Relaxed surfaces of ReAlO4 (P2/c)

Miller indices refer to the conventional cell with roughly a = 4.6 Å, b = 5.4 Å, c = 4.7 Å, beta = 91.0°. A slab's termination, or an adsorbate's site, needn't be the most stable one. Unless it was free, the lattice is the bulk crystal's, which may come from another functional.

A (21-1) slab (12 Al, 48 O and 12 Re atoms), relaxed in r2SCAN:
72
Lattice="7.1676 0 0 1.0594 8.2773 0 0 0 26.0238" pbc="T T F"
O 2.737 7.366 6.132
O 4.913 0.525 6.893
O 1.624 1.199 7.686
Re 2.358 7.692 7.737
O 1.619 6.089 8.127
Re 5.718 0.333 8.345
O 6.434 2.231 8.277
O 6.384 6.706 8.61
O 3.734 2.971 8.68
Al 7.494 5.247 9.049
O 3.832 7.449 9.045
Al 0.873 1.99 9.098
O 1.284 3.719 9.24
O 5.833 4.479 9.457
Al 4.93 6.045 9.521
O 0.208 0.229 9.576
Re 5.192 2.6 9.794
O 4.679 0.751 10.059
O 3.406 5.275 10.189
O 2.163 1.535 10.441
Re 2.88 3.473 10.417
O 7.85 5.879 10.679
Al 4.245 8.248 10.814
O 6.873 2.271 10.927
O 5.335 6.745 11.142
Al 0.609 0.654 11.346
O 4.348 3.087 11.574
O 2.72 7.461 11.558
Re 2.23 5.6 11.85
O 1.631 3.765 12.003
O 7.401 8.205 12.116
Re 6.839 6.353 12.34
O 3.639 0.596 12.501
O 6.284 4.509 12.548
Al 7.279 2.959 12.69
O 1.13 1.431 12.987
O 3.715 5.227 13.037
Al 4.733 3.699 13.334
O 5.728 2.149 13.476
O 1.206 6.062 13.523
Re 5.173 0.305 13.683
O 5.671 6.73 13.908
O 3.213 2.893 14.021
Re 2.614 1.058 14.174
O 0.497 3.571 14.45
O 3.184 7.474 14.466
Al 4.236 6.004 14.678
O 7.736 8.191 14.882
O 5.139 4.387 15.097
Al 1.659 6.687 15.21
O 4.162 0.779 15.345
Re 1.965 3.185 15.607
O 2.682 5.123 15.583
O 1.438 1.383 15.835
O 7.333 5.907 15.964
Re 6.82 4.058 16.23
O 4.636 6.429 16.448
Al 7.083 0.613 16.503
O 6.179 2.179 16.567
O 3.56 2.939 16.784
Al 3.972 4.668 16.926
Al 4.519 1.411 16.975
O 2.072 7.486 16.979
O 1.111 3.687 17.344
O 6.687 8.229 17.414
O 5.579 4.427 17.747
Re 6.294 6.325 17.679
O 3.225 0.568 17.897
O 3.221 5.459 18.338
Re 3.547 7.243 18.287
O 7.099 6.133 19.131
O 3.167 7.569 19.892

A (120) slab (10 Al, 40 O and 10 Re atoms), relaxed in r2SCAN:
60
Lattice="4.7287 0 0 0.3981 10.4611 0 0 0 28.3913" pbc="T T F"
O 3.163 10.369 7.18
O 4.649 8.425 8.427
O 0.367 0.48 8.481
Re 3.789 10.091 8.718
O 2.807 1.569 9.356
Al 1.216 7.702 9.364
O 2.303 9.079 9.53
O 2.598 6.523 9.563
Re 1.337 0.448 10.087
Al 3.619 2.763 10.366
O 0.541 2.233 10.514
O 4.216 4.444 10.643
O 4.708 10.031 10.62
O 0.401 7.102 10.808
Re 3.352 6.248 11.246
Al 1.007 3.653 11.543
O 1.907 0.043 11.842
O 2.625 2.728 11.823
O 1.866 5.158 11.838
O 2.979 8.052 11.868
Al 3.914 9.626 12.267
Re 1.444 6.985 12.52
O 4.407 6.086 12.952
O 0.664 8.725 12.952
O 4.203 0.678 13.082
O 0.335 3.289 13.115
Re 3.336 2.389 13.63
Al 1.393 10.254 13.695
O 1.832 1.328 14.221
O 2.897 4.219 14.17
O 2.111 6.629 14.222
O 3.016 9.379 14.17
Al 3.734 5.754 14.697
Re 1.393 3.158 14.761
O 4.393 2.257 15.277
O 0.526 4.869 15.31
O 4.463 7.283 15.439
O 0.72 9.922 15.439
Re 3.683 9.023 15.871
Al 1.213 6.382 16.125
O 2.821 5.504 16.549
O 2.148 7.956 16.523
O 2.863 0.389 16.553
O 2.104 2.819 16.568
Al 3.722 1.894 16.848
Re 1.775 9.76 17.145
O 4.726 8.906 17.583
O 0.512 1.103 17.748
O 0.419 5.977 17.771
O 4.188 3.314 17.877
Al 1.11 2.783 18.025
Re 3.391 5.099 18.304
O 2.529 9.485 18.828
O 2.824 6.929 18.861
O 1.922 3.977 19.036
Al 3.911 8.306 19.027
Re 1.338 5.917 19.673
O 4.361 5.067 19.91
O 0.478 7.583 19.964
O 1.963 5.639 21.211

A (111) slab (8 Al, 32 O and 8 Re atoms), relaxed in r2SCAN:
48
Lattice="6.6624 0 0 3.1649 6.2563 0 0 0 27.1288" pbc="T T F"
O 3.21 1.731 7.757
O 9.263 5.642 7.857
O 4.828 3.678 8.47
Re 4.338 1.934 9.011
O 6.289 1.713 9.062
Al 5.43 5.005 9.415
Re 8.803 6.035 9.445
O 6.86 6.064 9.369
O 8.541 4.088 10.04
Al 7.189 2.878 10.091
O 4.102 5.915 10.057
O 5.948 3.935 10.731
O 3.816 2.241 10.826
O 5.758 0.349 11.438
O 1.285 1.993 11.368
Al 2.501 3.361 11.733
Re 1.058 0.137 12.027
O 2.99 0.144 12.076
O 3.781 4.516 12.315
Al 4.433 1.247 12.381
O 7.788 4.306 12.618
Re 5.758 4.497 12.632
O 5.489 2.59 13.084
O 2.879 2.435 13.386
O 0.618 0.584 13.743
O 4.671 0.429 14.044
Re 7.567 4.778 14.497
O 5.537 4.969 14.51
Al 5.727 1.771 14.748
O 2.881 4.759 14.814
Re 2.439 2.882 15.102
O 7.17 2.875 15.052
Al 4.161 5.914 15.395
O 4.402 2.67 15.691
O 2.213 1.026 15.76
O 6.344 0.778 16.303
O 7.377 5.34 16.398
Al 2.971 0.141 17.038
O 2.56 3.36 17.071
O 4.784 5.187 17.089
Re 4.522 3.24 17.684
Al 7.895 4.27 17.714
O 6.465 3.211 17.76
Re 5.822 1.084 18.118
O 3.87 1.305 18.067
O 8.497 5.597 18.659
O 4.062 3.633 19.272
O 6.949 1.288 19.371

A (001) slab (6 Al, 24 O and 6 Re atoms), relaxed in r2SCAN:
36
Lattice="4.4883 0 0 0 5.3864 0 0 0 27.8855" pbc="T T F"
O 3.38 4.464 7.227
O 3.439 1.736 7.281
Al 2.437 3.044 8
Re 4.318 0.341 8.147
O 1.14 4.256 8.554
O 1.219 1.656 8.669
O 3.185 0.467 9.65
O 3.265 3.104 9.61
Re 4.469 4.437 10.198
Al 2.08 1.744 10.418
O 0.869 0.531 11.147
O 1.181 3.214 11.08
O 3.081 1.862 12.008
O 3.39 4.576 11.954
Al 2.15 3.341 12.667
Re 4.297 0.643 12.919
O 1.039 4.601 13.457
O 0.978 1.979 13.554
O 3.091 3.408 14.332
O 3.03 0.785 14.428
Re 4.26 4.744 14.967
Al 1.919 2.045 15.218
O 0.678 0.811 15.932
O 0.988 3.524 15.877
O 3.2 4.856 16.739
O 2.888 2.172 16.806
Al 1.989 3.643 17.468
Re 4.088 0.949 17.687
O 0.884 4.919 18.236
O 0.804 2.283 18.275
O 2.85 3.731 19.217
O 2.928 1.13 19.332
Re 4.239 5.045 19.738
Al 1.632 2.342 19.885
O 0.63 3.65 20.604
O 0.689 0.922 20.659

A (11-1) slab (8 Al, 32 O and 8 Re atoms), relaxed in r2SCAN:
48
Lattice="6.3736 0 0 -3.013 6.3309 0 0 0 25.7751" pbc="T T F"
O -0.554 4.504 7.236
O 1.98 4.266 7.759
O 4.098 2.66 7.987
O 2.436 0.539 8.379
O 0.526 2.169 8.415
Al 2.363 2.456 8.351
Re 0.718 5.337 8.409
Re -0.932 3.53 8.885
Al 0.648 0.421 9.07
O 5.189 0.162 9.217
O -2.156 4.951 9.442
O 2.508 2.792 10.102
O 0.436 4.541 10.058
O 5.099 2.434 10.608
O 0.8 0.884 10.83
Al 5.327 0.674 11.087
Re 3.846 3.822 11.121
O 3.506 0.5 11.389
O 2.486 5.139 11.52
Re 2.173 1.848 11.85
Al 0.675 4.998 11.868
O -1.161 4.782 12.09
O 0.864 3.215 12.309
O 5.55 1.058 12.908
O 3.489 2.864 12.867
O 1.801 0.706 13.466
O 0.813 5.47 13.685
Re 0.493 2.073 13.925
Al -1.023 5.254 13.907
O 3.54 5.114 14.255
O -0.841 3.421 14.386
Re 5.193 0.099 14.654
Al 3.712 3.247 14.688
O 1.866 3.038 14.945
O 3.94 1.487 15.168
O 0.158 1.129 15.673
O -0.783 5.711 15.718
O 1.808 5.302 16.333
O 3.85 3.759 16.558
Al 2.017 3.5 16.705
Re 3.597 0.392 16.891
Al 0.302 1.466 17.424
O 2.139 1.753 17.36
O 0.229 3.383 17.396
Re -1.065 4.916 17.366
O 4.94 1.261 17.788
O -2.328 5.987 18.016
O 0.207 5.749 18.539

A (100) slab (12 Al, 48 O and 12 Re atoms), relaxed in r2SCAN:
72
Lattice="7.1676 0 0 0.9281 7.1072 0 0 0 27.9716" pbc="T T F"
O 6.534 1.981 8.135
O 1.334 3.713 8.215
O 5.936 4.431 8.219
O 7.762 6.38 8.207
O 3.273 5.561 8.273
O 4.326 0.22 8.43
O 1.725 1.006 8.472
O 3.811 2.866 8.541
Al 4.974 5.678 8.978
Al 3.212 1.341 9.303
Re 5.606 2.999 9.337
Re 5.966 0.585 9.445
Re 2.455 4.119 9.371
Re 1.999 6.677 9.356
O 4.309 4.517 10.328
O 6.206 6.068 10.538
O 4.687 1.669 10.59
O 2.261 2.522 10.625
O 3.764 7.072 10.594
O 0.23 0.802 10.709
O 6.844 3.417 10.674
O 1.547 5.247 10.661
Al 4.678 5.828 11.716
Al 0.689 2.267 11.792
Al 7.25 4.975 11.759
Al 3.268 1.42 11.894
O 5.684 4.672 12.724
O 4.29 0.233 12.781
O 1.692 1.123 12.805
O 3.664 2.887 12.819
O 1.15 3.82 12.768
O 3.223 5.626 12.794
O 7.694 6.388 12.838
O 6.37 2.059 12.85
Re 5.77 0.597 13.985
Re 5.183 3.256 13.987
Re 2.647 4.188 13.981
Re 2.066 6.772 13.991
O 4.583 1.794 15.122
O 4.187 4.572 15.133
O 2.635 0.033 15.204
O 7.288 0.966 15.152
O 2.093 2.73 15.166
O 6.663 3.619 15.19
O 1.49 5.334 15.178
O 6.197 6.288 15.248
Al 0.517 2.433 16.078
Al 3.096 1.585 16.18
Al 4.631 5.985 16.212
Al 7.203 5.132 16.255
O 4.109 0.436 17.297
O 1.524 1.331 17.346
O 3.555 3.051 17.262
O 3.167 5.713 17.311
O 6.266 2.184 17.382
O 0.95 3.888 17.377
O 5.675 4.892 17.434
O 7.572 6.443 17.644
Re 4.987 3.268 18.526
Re 5.347 0.854 18.635
Re 2.715 4.283 18.616
Re 2.259 6.841 18.6
Al 0.573 2.511 18.669
Al 6.907 5.282 18.994
O 7.142 0.987 19.43
O 2.06 2.846 19.5
O 6.626 3.633 19.541
O 1.44 5.399 19.699
O 2.451 0.14 19.756
O 4.418 1.872 19.837
O 4.119 4.58 19.765
O 5.945 6.529 19.753

A (13-1) slab (14 Al, 56 O and 14 Re atoms), relaxed in r2SCAN:
84
Lattice="6.3736 0 0 -2.6653 11.3408 0 0 0 27.0275" pbc="T T F"
O 1.389 10.193 7.162
O -2.082 9.761 7.351
O 5.734 0.91 7.459
Al -0.298 10.21 7.675
O 1.986 0.624 7.848
Re 2.916 10.603 8.24
O 4.403 6.955 8.913
Re 0.665 0.985 9.052
O 0.935 6.625 9.071
O -0.228 9.128 9.099
Al 2.671 7.003 9.378
O 2.382 8.77 9.39
O 1.527 11.142 9.648
O 5.649 2.164 9.738
O -2.236 10.681 9.886
Re -0.509 7.345 10.039
Al 3.933 1.549 10.259
O 2.124 1.325 10.386
O 1.118 3.984 10.492
Re 1.014 9.393 10.618
O 3.834 3.386 10.692
Al -0.719 3.744 10.758
O -0.833 5.554 10.943
O 2.948 6.028 10.869
O -1.88 8.356 11.187
O 0.855 7.709 11.529
O -0.29 10.348 11.568
Al -2.167 10.104 11.666
Re 2.379 4.253 11.751
O 2.436 9.784 11.921
O 4.101 1.067 12.029
Re 4.356 6.678 12.114
O 0.439 0.482 12.328
Al 2.247 0.777 12.251
O -0.424 3.104 12.429
O 2.177 2.55 12.69
O 1.183 5.443 12.764
O 3.806 4.931 12.977
O 2.917 7.533 13.142
Al 1.118 7.171 13.296
Re 5.398 1.374 13.382
O -0.762 6.877 13.446
Re 0.976 3.743 13.646
O -1.903 9.58 13.582
Al 2.591 9.286 13.731
O 0.792 8.925 13.886
O 2.568 0.185 14.05
O 4.196 2.567 14.338
O 2.525 11.014 14.263
O 0.424 2.013 14.598
O -0.439 4.634 14.699
Al 4.127 4.34 14.776
Re -0.647 9.78 14.914
O 2.273 4.05 14.999
O 1.272 6.674 15.107
Re 3.995 0.864 15.277
Al -0.498 6.354 15.361
O 3.998 6.109 15.459
O 2.853 8.748 15.498
O -0.786 8.101 15.84
O -1.832 10.903 16.084
O 0.76 10.43 16.159
Al 0.719 1.372 16.269
O 2.54 1.73 16.336
Re 2.695 7.065 16.41
O 5.255 1.133 16.536
O 4.249 3.791 16.642
Al 2.44 3.568 16.768
Re 4.217 9.113 16.989
O -0.43 5.777 17.141
O 0.725 2.953 17.289
O 2.181 5.316 17.379
O 1.326 7.688 17.638
Al 1.037 9.454 17.649
O 3.936 7.329 17.929
Re -0.665 4.131 17.975
O 2.774 9.833 17.956
O -0.695 9.502 18.115
Re 0.792 5.855 18.788
O 4.387 4.492 19.179
Al 4.006 6.248 19.353
O 0.64 4.207 19.568
O -0.583 6.697 19.676
O 2.32 6.264 19.865

A (021) slab (10 Al, 40 O and 10 Re atoms), relaxed in r2SCAN:
60
Lattice="4.4883 0 0 -0.4194 10.8757 0 0 0 25.6412" pbc="T T F"
O 1.675 3.397 7.016
O 0.608 6.133 7.245
O 1.113 0.671 7.289
O 0.262 8.775 7.323
Al 1.661 4.847 7.893
Al 2.117 2.087 8.029
Re -0.231 7.334 8.342
Re -0.328 10.443 8.26
O 2.887 6.06 8.624
O 3.234 0.758 8.671
O 3.371 3.284 8.891
O 3.042 8.809 8.928
O 1.233 2.02 9.608
O 1.066 4.655 9.585
O 0.95 7.379 9.67
O 0.792 10.084 9.74
Re -0.08 3.168 10.337
Re 4.445 0.671 10.506
Al 2.086 5.86 10.493
Al 1.99 8.811 10.473
O 3.032 7.352 11.129
O 3.303 4.691 11.194
O 3.199 1.999 11.304
O 2.883 10.171 11.275
O 0.956 6.067 11.934
O 1.133 0.682 12.029
O 0.904 8.748 12.001
O 0.815 3.444 12.054
Re 4.169 7.361 12.698
Al 2.05 2.132 12.808
Al 1.81 10.18 12.833
Re 4.179 4.951 12.944
O 3.146 0.755 13.612
O 2.955 3.564 13.64
O 3.044 8.868 13.587
O 2.903 6.245 13.707
O 0.66 10.313 14.337
O 0.976 2.141 14.366
O 0.556 7.621 14.447
O 0.827 4.96 14.512
Re 4.322 0.765 15.135
Al 1.773 6.452 15.148
Al 1.869 3.501 15.168
Re 3.939 9.144 15.304
O 3.067 2.228 15.901
O 2.91 4.933 15.971
O 2.627 10.292 16.033
O 2.793 7.657 16.056
O 0.817 3.503 16.714
O 0.488 9.028 16.751
O 1.044 0.678 16.97
O 0.973 6.252 17.017
Re 4.09 4.978 17.299
Re 4.187 1.869 17.381
Al 1.742 10.225 17.613
Al 2.198 7.465 17.748
O 3.597 3.537 18.319
O 3.166 0.765 18.353
O 3.251 6.179 18.396
O 2.184 8.915 18.625
